Relaxed crystal structures

Rb2ZnGeTe4 (I-42m), relaxed in r2SCAN:
{"group": "I-42m", "cell": {"a": 8.861, "c": 7.075}, "sites": [["Rb", "4c", 0, 0.5, 0], ["Zn", "2a", 0, 0, 0], ["Ge", "2b", 0, 0, 0.5], ["Te", "8i", 0.1585, 0.1585, 0.2595]]}

BeCdGe2P4 (I-42m), relaxed in r2SCAN:
{"group": "I-42m", "cell": {"a": 5.404, "c": 10.822}, "sites": [["Be", "2a", 0, 0, 0], ["Cd", "2b", 0, 0, 0.5], ["Ge", "4d", 0, 0.5, 0.25], ["P", "8i", 0.2237, 0.2237, 0.123]]}
